Relaxed structures from a DFT study of these cases:
- a Si vacancy with added 2 H near the interface of SiO2 on Si(001) (model 3)
- a Si vacancy near the interface of SiO2 on Si(001) (model 3)

They can include metastable forms and reference structures, such as a clean host or a free molecule. Learned potentials proposed many of the starting structures, and made any amorphous part.

A periodic cell (H8O69Si132, charge -1, net moment 1 μB), relaxed in r2SCAN:
209
Lattice="10.8886 0 0 0 10.8886 0 0.5359 0.1607 30.0152" pbc="T T T"
O 2.803 8.195 0.143
O 8.311 2.704 0.239
Si 4.391 4.108 0.635
Si 1.649 7.102 0.603
Si 3.925 9.316 0.62
Si 1.279 1.295 0.722
Si 9.133 9.103 0.743
Si 7.24 1.562 0.771
Si 9.423 3.777 0.829
Si 7.442 7.383 0.768
Si 2.807 5.411 1.848
Si 5.565 8.212 1.944
Si 2.822 0.035 1.968
Si 8.312 5.521 1.967
Si 0.081 8.207 1.968
Si 5.664 2.768 2.054
Si 8.288 10.846 2.097
Si 10.918 2.622 2.179
Si 4.216 1.387 3.333
Si 1.474 4.09 3.328
Si 4.206 6.765 3.265
Si 1.443 9.569 3.347
Si 6.968 4.163 3.398
Si 9.702 6.793 3.381
Si 6.828 9.568 3.414
Si 9.615 1.269 3.523
Si 2.833 8.152 4.641
Si 2.841 2.74 4.699
Si 0.146 5.435 4.747
Si 5.539 5.465 4.723
Si 8.264 8.168 4.699
Si 5.518 0.042 4.773
Si 8.273 2.739 4.764
Si 0.128 10.846 4.82
Si 1.484 1.377 6.095
Si 6.897 1.396 6.122
Si 4.186 4.101 6.088
Si 9.658 4.077 6.106
Si 1.5 6.819 6.081
Si 6.913 6.813 6.083
Si 4.157 9.516 6.067
Si 9.613 9.498 6.124
Si 8.28 5.443 7.445
Si 5.537 8.169 7.431
Si 2.817 10.883 7.444
Si 11.002 2.713 7.468
Si 5.544 2.758 7.464
Si 2.831 5.457 7.47
Si 10.994 8.142 7.458
Si 8.267 10.902 7.469
Si 4.174 1.38 8.78
Si 1.445 4.091 8.823
Si 6.925 4.097 8.833
Si 4.203 6.815 8.838
Si 9.643 6.782 8.827
Si 1.452 9.525 8.814
Si 6.891 9.522 8.797
Si 9.635 1.369 8.852
Si 8.251 8.143 10.149
Si 5.516 10.9 10.115
Si 2.822 2.732 10.152
Si 8.28 2.748 10.22
Si 10.953 5.401 10.218
Si 5.587 5.466 10.201
Si 2.813 8.176 10.186
Si 10.995 10.874 10.199
Si 6.866 1.337 11.483
Si 1.48 1.376 11.532
Si 4.197 4.082 11.506
Si 1.474 6.758 11.532
Si 9.605 9.483 11.516
Si 4.157 9.602 11.517
Si 6.949 6.81 11.598
Si 9.54 4.149 11.671
Si 5.487 2.658 12.846
Si 5.552 8.258 12.812
Si 8.203 10.848 12.829
Si 11.023 2.751 12.867
Si 2.915 5.466 12.906
Si 10.929 8.06 12.856
Si 2.821 10.929 12.955
Si 8.091 5.433 13.155
H 6.401 3.578 13.592
Si 9.604 1.324 14.082
Si 1.402 9.432 14.123
Si 1.574 4.052 14.232
Si 4.299 6.918 14.222
Si 6.895 9.518 14.277
Si 4.223 1.378 14.367
Si 9.633 6.758 14.354
H 7.554 3.583 15.264
Si 5.986 5.804 15.438
Si 10.895 10.77 15.399
Si 2.811 8.204 15.513
Si 11.132 5.389 15.612
Si 8.53 2.571 15.73
Si 3.132 2.994 15.709
Si 8.29 8.199 15.667
Si 5.622 10.913 15.707
O 1.107 0.888 16.089
Si 4.408 4.679 16.674
Si 10.25 3.641 16.89
Si 1.878 6.537 16.876
Si 4.019 9.637 16.887
Si 9.454 9.732 16.929
Si 7.334 1.079 17.044
O 2.489 2.572 17.218
Si 6.896 7.135 17.24
Si 0.963 2.005 17.252
O 3.173 5.618 17.295
H 3.127 10.567 17.636
O 8.37 10.801 17.574
O 5.163 4.019 17.971
O 10.151 8.952 18.198
O 6.801 1.946 18.332
H 9.89 4.005 18.275
O 1.177 7.087 18.254
Si 5.402 8.54 18.374
O 0.466 1.199 18.576
Si 6.364 3.421 18.845
O 7.636 4.439 18.909
O 9.597 6.432 18.945
Si 10.709 7.621 18.943
Si 8.011 6.029 19.091
O 5.993 9.837 19.232
O 4.78 7.54 19.542
Si 10.971 1.211 20.138
O 5.785 3.238 20.336
O 9.369 1.132 20.459
O 11.103 8.086 20.45
O 4.707 0.834 20.723
O 0.649 2.59 20.736
O 7.725 6.336 20.689
Si 5.667 10.427 20.702
O 0.735 10.749 20.774
O 3.238 2.951 21.025
Si 4.582 7.7 21.14
Si 4.727 2.383 21.193
O 1.6 4.97 21.422
Si 10.959 9.398 21.381
O 7.061 10.892 21.36
O 3.063 7.275 21.508
O 4.919 9.243 21.538
Si 8.627 0.218 21.586
Si 1.777 3.347 21.594
O 9.37 9.667 21.605
O 5.548 6.732 21.999
Si 7.04 6.135 22.142
Si 2.362 6.074 22.327
O 7.006 4.578 22.62
O 5.243 2.54 22.726
O 0.781 9.139 22.803
O 8.798 0.921 23.03
O 1.533 2.849 23.11
O 3.511 5.237 23.109
O 7.773 6.97 23.331
O 1.391 6.682 23.463
Si 6.236 3.505 23.566
H 2.001 3.269 23.838
Si 0.695 8.044 23.978
O 10.065 7.697 24.322
O 7.252 2.555 24.392
Si 8.124 1.193 24.464
Si 3.956 5.108 24.646
O 5.37 4.338 24.659
Si 8.598 7.203 24.7
O 7.205 10.801 24.903
O 2.774 4.212 25.319
O 4.081 6.562 25.327
O 1.398 8.624 25.295
O 9.343 1.424 25.504
O 8.687 5.796 25.519
O 7.965 8.362 25.652
O 5.451 8.828 25.715
Si 6.898 9.556 25.905
H 2.862 10.599 25.898
O 0.77 2.694 26.151
Si 4.568 7.653 26.422
Si 2.173 9.432 26.457
Si 10.17 2.225 26.629
Si 2.048 3.567 26.611
O 9.359 3.593 26.973
Si 8.967 5.171 26.987
O 3.274 8.384 27.069
O 3.126 2.606 27.332
O 5.296 4.146 27.418
O 6.938 10.18 27.409
O 5.433 6.828 27.528
O 1.642 4.775 27.595
O 1.115 9.945 27.574
O 5.38 1.437 27.732
O 10.191 6.015 27.666
O 10.368 1.178 27.857
O 7.616 5.333 27.853
Si 4.576 2.81 28.012
Si 6.03 5.434 28.107
Si 6.156 0.218 28.484
Si 0.576 5.521 28.552
Si 11.03 10.762 28.577
O 9.915 9.743 29.178
O 1.365 6.726 29.285
H 7.689 7.309 29.348
O 5.097 10.177 29.287
O 7.213 0.915 29.48
O 4.417 3.103 29.597
O 10.893 4.445 29.603
H 2.337 2.399 29.744
O 5.753 5.352 29.708
O 0.951 0.346 29.887

A periodic cell (H8O69Si132), relaxed in r2SCAN:
209
Lattice="10.8886 0 0 0 10.8886 0 0.5359 0.1607 30.0152" pbc="T T T"
O 2.777 8.203 0.147
O 8.285 2.711 0.247
Si 4.367 4.111 0.632
Si 1.623 7.109 0.6
Si 3.904 9.323 0.612
Si 1.251 1.306 0.722
Si 9.11 9.108 0.738
Si 7.217 1.566 0.775
Si 9.395 3.785 0.833
Si 7.414 7.389 0.769
Si 2.777 5.414 1.845
Si 5.536 8.217 1.946
Si 2.795 0.042 1.963
Si 8.276 5.527 1.975
Si 0.052 8.21 1.969
Si 5.635 2.771 2.056
Si 8.262 10.848 2.099
Si 10.887 2.627 2.186
Si 4.18 1.395 3.333
Si 1.44 4.099 3.329
Si 4.171 6.77 3.264
Si 1.414 9.576 3.343
Si 6.926 4.167 3.406
Si 9.667 6.801 3.384
Si 6.796 9.576 3.415
Si 9.581 1.273 3.529
Si 2.796 8.156 4.64
Si 2.802 2.745 4.7
Si 0.107 5.44 4.749
Si 5.492 5.469 4.731
Si 8.227 8.175 4.703
Si 5.478 0.048 4.771
Si 8.232 2.741 4.768
Si 0.097 10.848 4.821
Si 1.446 1.383 6.098
Si 6.848 1.403 6.126
Si 4.128 4.111 6.102
Si 9.615 4.082 6.108
Si 1.455 6.828 6.082
Si 6.874 6.816 6.082
Si 4.118 9.52 6.064
Si 9.578 9.506 6.127
Si 8.235 5.445 7.449
Si 5.495 8.168 7.426
Si 2.777 10.885 7.443
Si 10.953 2.715 7.47
Si 5.497 2.772 7.469
Si 2.76 5.463 7.488
Si 10.949 8.143 7.466
Si 8.225 10.911 7.465
Si 4.129 1.388 8.777
Si 6.877 4.111 8.844
Si 4.153 6.821 8.832
Si 9.598 6.773 8.839
Si 1.404 9.535 8.812
Si 6.865 9.511 8.784
Si 9.575 1.386 8.855
Si 1.361 4.094 8.852
Si 2.761 2.736 10.148
Si 5.509 10.911 10.077
Si 8.222 2.766 10.247
Si 5.528 5.475 10.208
Si 8.222 8.139 10.157
Si 2.762 8.176 10.174
Si 10.923 10.878 10.185
Si 10.853 5.393 10.285
Si 4.133 9.63 11.44
Si 6.841 1.325 11.486
Si 1.363 1.414 11.5
Si 4.144 4.078 11.502
Si 1.428 6.751 11.53
Si 9.562 9.481 11.528
Si 6.869 6.847 11.607
Si 9.415 4.132 11.802
Si 2.778 0.076 12.801
Si 5.441 2.638 12.818
Si 5.514 8.335 12.792
Si 2.867 5.458 12.905
Si 10.901 8.056 12.858
Si 8.192 10.859 12.851
Si 10.954 2.747 12.956
Si 7.977 5.589 13.312
H 6.345 3.491 13.651
Si 1.552 9.373 13.972
Si 4.327 6.903 14.148
Si 9.673 1.188 14.163
Si 4.099 1.364 14.258
Si 1.525 4.07 14.272
Si 6.862 9.566 14.292
Si 9.612 6.845 14.457
Si 6.068 5.821 15.341
Si 11.158 10.659 15.31
Si 2.839 8.155 15.449
Si 5.445 10.915 15.619
Si 3.141 3 15.678
Si 11.018 5.317 15.676
Si 8.294 8.357 15.745
H 6.032 3.039 15.877
O 1.203 0.886 16.078
Si 8.846 1.748 16.281
Si 6.587 1.846 16.587
Si 4.416 4.713 16.615
Si 1.808 6.544 16.809
Si 3.953 9.607 16.882
Si 9.698 9.813 16.879
Si 10.256 3.509 17.02
O 3.169 5.687 17.12
O 2.595 2.561 17.211
Si 6.942 7.145 17.213
O 9.068 0.4 17.282
Si 1.083 1.956 17.298
H 3.021 10.474 17.652
O 5.118 4.386 18.047
O 6.474 2.153 18.205
O 1.194 7.141 18.205
O 10.18 9.015 18.23
Si 5.379 8.515 18.334
H 9.966 3.89 18.42
O 0.695 1.135 18.639
Si 6.253 3.609 18.88
O 7.627 4.492 18.928
O 9.629 6.474 18.925
Si 10.745 7.664 18.949
Si 8.048 6.07 19.114
O 6.024 9.808 19.148
O 4.769 7.525 19.503
Si 11.058 1.172 20.167
O 9.444 1.057 20.407
O 5.703 3.371 20.361
O 11.164 8.092 20.453
O 4.814 0.868 20.642
Si 5.718 10.421 20.624
O 7.772 6.38 20.705
O 0.641 2.585 20.768
O 0.816 10.733 20.853
O 3.219 2.855 21.098
Si 4.586 7.709 21.108
Si 4.743 2.385 21.205
O 7.131 10.82 21.272
O 1.651 4.956 21.407
Si 11.025 9.378 21.431
O 3.078 7.273 21.501
O 4.923 9.264 21.454
Si 8.681 0.184 21.558
Si 1.771 3.335 21.633
O 9.436 9.641 21.642
O 5.567 6.754 21.958
Si 7.052 6.158 22.15
Si 2.401 6.057 22.327
O 7.014 4.598 22.614
O 5.309 2.509 22.719
O 0.833 9.09 22.848
O 8.79 0.932 22.982
O 3.559 5.225 23.101
O 1.48 2.893 23.155
O 7.752 6.993 23.351
O 1.43 6.636 23.476
Si 6.27 3.506 23.566
H 1.956 3.307 23.882
Si 0.716 7.981 24.01
O 10.079 7.623 24.304
Si 8.153 1.196 24.438
O 7.303 2.573 24.386
Si 3.982 5.103 24.649
O 5.386 4.314 24.662
Si 8.599 7.197 24.713
O 7.23 10.81 24.89
O 2.784 4.232 25.328
O 4.119 6.562 25.317
O 1.379 8.542 25.354
O 9.387 1.412 25.461
O 8.642 5.789 25.533
O 8.011 8.386 25.657
O 5.486 8.824 25.701
Si 6.924 9.568 25.899
H 2.822 10.565 25.861
O 0.778 2.709 26.144
Si 4.601 7.654 26.414
Si 2.172 9.399 26.469
Si 10.182 2.217 26.606
Si 2.054 3.576 26.615
O 9.35 3.572 26.957
Si 8.955 5.149 26.989
O 3.311 8.386 27.069
O 3.125 2.604 27.328
O 5.29 4.149 27.424
O 6.942 10.192 27.404
O 5.464 6.829 27.523
O 1.646 4.77 27.617
O 10.187 5.997 27.65
O 1.134 9.923 27.602
O 5.377 1.439 27.734
O 10.375 1.162 27.831
O 7.622 5.303 27.887
Si 4.571 2.81 28.012
Si 6.034 5.429 28.114
Si 6.149 0.218 28.48
Si 0.564 5.519 28.552
Si 11.027 10.755 28.572
O 9.903 9.745 29.177
O 1.34 6.734 29.284
O 5.089 10.173 29.283
H 7.658 7.311 29.352
O 7.197 0.91 29.489
O 4.402 3.101 29.598
O 10.87 4.459 29.616
O 5.733 5.358 29.714
H 2.31 2.419 29.753
O 0.925 0.356 29.892

A periodic cell (H8O69Si132), relaxed in r2SCAN:
209
Lattice="10.8886 0 0 0 10.8886 0 0.5359 0.1607 30.0152" pbc="T T T"
O 8.289 2.714 0.248
O 2.783 8.205 0.151
Si 4.377 4.107 0.632
Si 1.631 7.108 0.603
Si 3.908 9.325 0.621
Si 1.261 1.304 0.725
Si 9.118 9.11 0.744
Si 7.223 1.566 0.775
Si 9.401 3.787 0.835
Si 7.422 7.391 0.774
Si 2.789 5.415 1.846
Si 2.801 0.044 1.974
Si 8.284 5.529 1.98
Si 0.061 8.211 1.973
Si 5.544 8.221 1.95
Si 5.643 2.771 2.06
Si 8.271 10.852 2.102
Si 10.894 2.628 2.185
Si 4.19 1.398 3.341
Si 1.45 4.102 3.328
Si 4.179 6.774 3.268
Si 6.933 4.172 3.41
Si 9.676 6.805 3.389
Si 1.418 9.58 3.353
Si 6.805 9.58 3.418
Si 9.588 1.28 3.531
Si 2.806 8.161 4.647
Si 2.811 2.753 4.705
Si 5.5 5.476 4.737
Si 8.238 8.182 4.707
Si 5.493 0.054 4.778
Si 8.244 2.75 4.772
Si 0.121 5.445 4.751
Si 0.1 10.856 4.829
Si 1.453 1.392 6.102
Si 6.865 1.411 6.133
Si 4.136 4.119 6.108
Si 9.628 4.091 6.111
Si 1.468 6.833 6.09
Si 6.883 6.825 6.086
Si 4.13 9.527 6.069
Si 9.581 9.515 6.137
Si 8.25 5.458 7.449
Si 5.507 8.179 7.434
Si 2.789 10.896 7.444
Si 10.965 2.728 7.478
Si 5.51 2.78 7.469
Si 2.773 5.471 7.503
Si 10.963 8.157 7.466
Si 8.235 10.921 7.485
Si 4.136 1.402 8.777
Si 6.895 4.117 8.838
Si 4.172 6.831 8.843
Si 9.606 6.797 8.836
Si 1.422 9.544 8.814
Si 6.855 9.534 8.804
Si 9.604 1.391 8.87
Si 1.369 4.105 8.869
Si 5.48 10.922 10.106
Si 2.783 2.747 10.157
Si 8.23 2.765 10.241
Si 5.557 5.482 10.207
Si 2.779 8.191 10.182
Si 8.237 8.173 10.155
Si 10.972 10.895 10.205
Si 10.859 5.423 10.286
Si 6.834 1.337 11.487
Si 1.438 1.408 11.543
Si 4.17 4.091 11.503
Si 1.444 6.775 11.533
Si 9.588 9.509 11.527
Si 4.104 9.646 11.497
Si 6.891 6.874 11.594
Si 9.421 4.145 11.774
Si 5.45 2.653 12.839
Si 5.524 8.343 12.789
Si 8.193 10.875 12.84
Si 10.983 2.77 12.903
Si 2.892 5.478 12.89
Si 10.926 8.09 12.857
Si 2.79 10.955 12.954
Si 7.996 5.605 13.281
H 6.352 3.54 13.63
Si 9.603 1.317 14.12
Si 1.414 9.44 14.133
Si 1.57 4.064 14.232
Si 4.304 6.947 14.152
Si 6.899 9.541 14.285
Si 4.221 1.356 14.372
Si 9.678 6.814 14.414
H 7.556 3.558 15.324
Si 6.066 5.836 15.291
Si 10.927 10.78 15.429
Si 2.847 8.21 15.502
Si 11.164 5.391 15.645
Si 3.13 2.975 15.682
Si 8.324 8.254 15.683
Si 5.645 10.925 15.736
Si 8.556 2.564 15.786
O 1.14 0.917 16.088
Si 4.498 4.624 16.552
Si 10.28 3.648 16.929
Si 1.961 6.526 16.862
Si 4.044 9.631 16.889
Si 9.509 9.743 16.969
Si 7.371 1.065 17.101
O 2.519 2.605 17.214
O 3.329 5.648 17.17
Si 6.962 7.094 17.202
Si 0.998 2.015 17.274
O 8.42 10.797 17.624
H 3.144 10.53 17.665
O 5.311 4.008 17.818
O 10.238 8.915 18.181
H 9.934 4.007 18.317
O 1.266 7.036 18.26
Si 5.419 8.487 18.344
O 6.846 1.92 18.394
O 0.51 1.192 18.585
Si 6.407 3.42 18.833
O 7.689 4.423 18.93
O 9.658 6.417 18.938
Si 10.792 7.589 18.945
Si 8.074 6.009 19.102
O 6.043 9.777 19.183
O 4.805 7.489 19.505
Si 10.994 1.189 20.149
O 5.708 3.306 20.271
O 9.391 1.089 20.445
O 11.178 8.064 20.444
O 4.778 0.835 20.627
Si 5.7 10.4 20.646
O 7.764 6.345 20.68
O 0.64 2.577 20.751
O 0.77 10.729 20.773
O 3.222 2.878 21.034
Si 4.592 7.68 21.107
Si 4.734 2.369 21.152
O 7.091 10.828 21.325
O 1.625 4.945 21.415
Si 11.002 9.373 21.382
O 3.079 7.244 21.476
O 4.904 9.237 21.465
Si 8.654 0.166 21.572
Si 1.778 3.323 21.611
O 9.407 9.62 21.573
O 5.574 6.736 21.968
Si 7.06 6.134 22.134
Si 2.384 6.053 22.32
O 7.015 4.573 22.589
O 5.293 2.51 22.667
O 0.805 9.122 22.81
O 8.813 0.861 23.018
O 1.525 2.843 23.128
O 3.536 5.222 23.101
O 7.779 6.964 23.329
Si 6.258 3.484 23.533
O 1.417 6.668 23.454
H 1.985 3.268 23.86
Si 0.709 8.02 23.982
O 7.285 2.54 24.346
O 10.077 7.664 24.307
Si 8.143 1.172 24.448
O 5.377 4.289 24.634
Si 3.977 5.087 24.641
Si 8.605 7.193 24.701
O 7.212 10.798 24.908
O 2.781 4.215 25.323
O 4.123 6.542 25.317
O 1.395 8.596 25.307
O 9.363 1.416 25.482
O 8.674 5.786 25.52
O 7.984 8.363 25.647
O 5.464 8.818 25.713
Si 6.908 9.55 25.909
H 2.857 10.578 25.9
O 0.775 2.699 26.145
Si 4.585 7.639 26.417
Si 2.175 9.409 26.464
Si 10.177 2.217 26.616
Si 2.052 3.567 26.614
O 9.356 3.579 26.967
Si 8.965 5.157 26.986
O 3.284 8.361 27.062
O 3.127 2.601 27.331
O 5.297 4.144 27.418
O 6.938 10.172 27.415
O 5.447 6.824 27.532
O 1.644 4.766 27.611
O 1.122 9.921 27.588
O 5.383 1.434 27.731
O 10.192 6.005 27.656
O 10.374 1.166 27.842
O 7.622 5.319 27.866
Si 4.576 2.806 28.009
Si 6.035 5.427 28.111
Si 6.152 0.214 28.484
Si 0.57 5.519 28.553
Si 11.032 10.755 28.573
O 9.91 9.746 29.184
O 1.352 6.73 29.286
O 5.086 10.18 29.292
H 7.666 7.312 29.357
O 7.202 0.91 29.489
O 4.412 3.098 29.596
O 10.876 4.46 29.618
O 5.748 5.348 29.712
H 2.323 2.421 29.761
O 0.947 0.352 29.885

A periodic cell (H8O69Si132, charge +2), relaxed in r2SCAN:
209
Lattice="10.8886 0 0 0 10.8886 0 0.5359 0.1607 30.0152" pbc="T T T"
O 2.817 8.185 0.147
O 8.327 2.699 0.241
Si 4.398 4.104 0.611
Si 1.659 7.094 0.578
Si 3.937 9.309 0.601
Si 1.284 1.272 0.695
Si 7.253 1.556 0.746
Si 7.451 7.362 0.741
Si 9.135 9.086 0.713
Si 9.444 3.768 0.811
Si 2.819 5.404 1.831
Si 0.09 8.199 1.947
Si 5.581 8.198 1.92
Si 2.833 0.024 1.952
Si 5.677 2.76 2.037
Si 8.325 5.51 1.952
Si 8.303 10.832 2.076
Si 0.056 2.613 2.161
Si 4.224 6.752 3.236
Si 4.234 1.372 3.306
Si 1.496 4.079 3.304
Si 1.46 9.553 3.321
Si 6.989 4.144 3.379
Si 9.719 6.779 3.356
Si 6.847 9.55 3.385
Si 9.641 1.25 3.49
Si 2.856 8.138 4.615
Si 2.859 2.723 4.671
Si 8.303 2.717 4.74
Si 0.169 5.421 4.716
Si 5.558 5.453 4.695
Si 8.285 8.154 4.67
Si 5.537 10.913 4.741
Si 0.15 10.828 4.796
Si 4.211 4.079 6.05
Si 1.521 6.801 6.046
Si 6.935 6.801 6.049
Si 4.177 9.502 6.037
Si 1.51 1.356 6.067
Si 6.924 1.367 6.086
Si 9.695 4.058 6.075
Si 9.637 9.477 6.091
Si 0.148 2.687 7.446
Si 5.567 2.731 7.42
Si 2.863 5.442 7.426
Si 8.308 5.424 7.395
Si 0.138 8.131 7.422
Si 5.555 8.154 7.398
Si 2.84 10.861 7.42
Si 8.296 10.878 7.432
Si 9.665 1.332 8.812
Si 4.213 1.356 8.751
Si 1.513 4.058 8.785
Si 6.954 4.073 8.767
Si 4.217 6.805 8.799
Si 9.675 6.752 8.771
Si 1.479 9.504 8.792
Si 6.916 9.502 8.765
Si 2.877 2.683 10.147
Si 8.288 2.716 10.147
Si 5.608 5.431 10.123
Si 11.046 5.415 10.139
Si 8.31 8.13 10.088
Si 5.527 10.862 10.093
Si 2.839 8.159 10.167
Si 11.022 10.852 10.171
Si 1.52 1.336 11.511
Si 6.914 1.319 11.468
Si 9.69 4.03 11.528
Si 4.23 4.127 11.509
Si 1.506 6.748 11.527
Si 6.911 6.818 11.512
Si 9.623 9.462 11.482
Si 4.186 9.566 11.512
Si 5.326 2.475 12.696
Si 8.521 5.649 12.726
Si 10.947 8.056 12.826
Si 5.571 8.231 12.833
Si 8.218 10.799 12.805
Si 11.084 2.689 12.872
Si 2.912 5.451 12.928
Si 2.832 10.886 12.934
Si 9.636 1.252 14.037
Si 1.566 4.048 14.244
Si 4.254 6.934 14.233
Si 1.414 9.403 14.152
Si 6.892 9.516 14.271
Si 4.191 1.372 14.415
Si 9.651 6.776 14.418
H 7.575 3.478 14.785
H 6.729 5.194 15.031
Si 10.898 10.739 15.406
Si 8.472 2.557 15.541
Si 11.111 5.365 15.63
Si 2.792 8.183 15.558
Si 8.253 8.21 15.684
Si 5.592 10.884 15.7
Si 3.068 2.992 15.765
Si 5.719 5.978 15.79
O 1.074 0.909 16.065
Si 10.123 3.621 16.818
Si 4.247 4.638 16.898
Si 1.792 6.557 16.936
Si 3.978 9.656 16.912
Si 9.429 9.759 16.943
Si 7.28 1.13 16.962
O 2.371 2.594 17.243
Si 0.853 1.992 17.258
O 3.009 5.585 17.436
Si 6.91 7.255 17.375
O 8.345 10.877 17.472
H 3.066 10.628 17.575
O 6.789 2.022 18.224
O 5.026 3.988 18.156
H 9.663 3.995 18.165
O 1.087 7.196 18.245
O 10.024 8.986 18.247
O 0.33 1.172 18.543
Si 5.36 8.637 18.457
Si 6.331 3.416 18.915
O 7.551 4.494 18.899
O 9.565 6.44 18.953
Si 10.63 7.673 19
Si 7.99 6.046 19.18
O 5.933 9.938 19.276
O 4.759 7.586 19.564
Si 10.944 1.235 20.147
O 5.88 3.118 20.413
O 9.354 1.196 20.506
O 11.038 8.128 20.487
O 0.713 2.618 20.623
O 4.636 0.827 20.844
O 7.737 6.335 20.757
Si 5.641 10.46 20.796
O 0.716 10.773 20.762
O 3.284 3.039 20.996
Si 4.565 7.701 21.184
Si 4.72 2.387 21.275
O 1.585 4.998 21.403
Si 10.938 9.449 21.43
O 7.048 10.946 21.387
O 3.04 7.295 21.512
Si 8.611 0.285 21.645
Si 1.796 3.379 21.55
O 4.948 9.227 21.593
O 9.356 9.736 21.657
O 5.524 6.689 21.985
Si 7.017 6.124 22.209
Si 2.333 6.091 22.338
O 7.002 4.566 22.66
O 5.201 2.571 22.806
O 0.79 9.179 22.825
O 1.529 2.822 23.038
O 8.768 1.003 23.073
O 3.481 5.256 23.117
O 7.715 6.989 23.38
O 1.353 6.703 23.456
Si 6.216 3.526 23.639
H 1.972 3.22 23.795
Si 0.674 8.066 23.991
O 10.029 7.739 24.284
Si 8.09 1.213 24.519
O 7.209 2.572 24.479
O 5.357 4.406 24.691
Si 3.917 5.128 24.66
Si 8.589 7.22 24.724
O 7.184 10.796 24.901
O 2.754 4.187 25.3
O 4.008 6.58 25.348
O 1.365 8.613 25.325
O 8.713 5.805 25.523
O 9.304 1.413 25.566
O 7.964 8.365 25.691
O 5.442 8.819 25.706
Si 6.883 9.552 25.907
H 2.833 10.611 25.856
O 0.752 2.677 26.146
Si 4.541 7.666 26.425
Si 2.162 9.451 26.451
Si 2.029 3.555 26.596
Si 10.157 2.231 26.656
O 9.364 3.607 27.004
Si 8.962 5.181 26.994
O 3.27 8.426 27.085
O 3.104 2.606 27.341
O 5.272 4.151 27.424
O 6.926 10.179 27.409
O 5.404 6.835 27.533
O 1.622 4.777 27.567
O 1.123 9.978 27.582
O 5.372 1.445 27.731
O 10.168 6.031 27.704
O 7.597 5.345 27.841
O 10.368 1.206 27.907
Si 4.557 2.811 28.004
Si 6.013 5.441 28.09
Si 6.15 0.226 28.468
Si 0.576 5.524 28.535
Si 11.023 10.767 28.578
O 9.907 9.729 29.161
O 1.379 6.722 29.272
H 7.697 7.277 29.327
O 5.097 10.189 29.29
O 7.213 0.913 29.473
O 4.408 3.093 29.602
O 10.928 4.448 29.614
H 2.333 2.351 29.693
O 5.755 5.355 29.704
O 0.917 0.31 29.932
